Relaxed surfaces of Nb3Se6Si2F6 (P321)

Miller indices refer to the conventional cell with roughly a = 6.0 Å, c = 11.2 Å. A slab's termination, or an adsorbate's site, needn't be the most stable one. Unless it was free, the lattice is the bulk crystal's, which may come from another functional.

A (0001) slab (6 F, 3 Nb, 6 Se and 2 Si atoms), relaxed in r2SCAN+rVV10 with the first 9 atoms held:
17
Lattice="6.075 0 0 -3.0375 5.2611 0 0 0 23.5451" pbc="T T F"
Se 0 0 10.081
Se 3.037 1.754 10.175
Se 0 3.507 10.18
Nb 1.94 0 11.773
Nb -0.97 1.68 11.773
Nb 2.067 3.581 11.773
Se 3.037 1.754 13.365
Se 0 3.507 13.37
Se 0 0 13.464
F 3.68 0.428 7.392
F 1.568 1.86 7.392
F 3.864 2.973 7.392
Si 3.037 1.754 7.917
Si 0 3.507 15.628
F 0.827 2.288 16.153
F -1.469 3.401 16.153
F 0.642 4.833 16.153
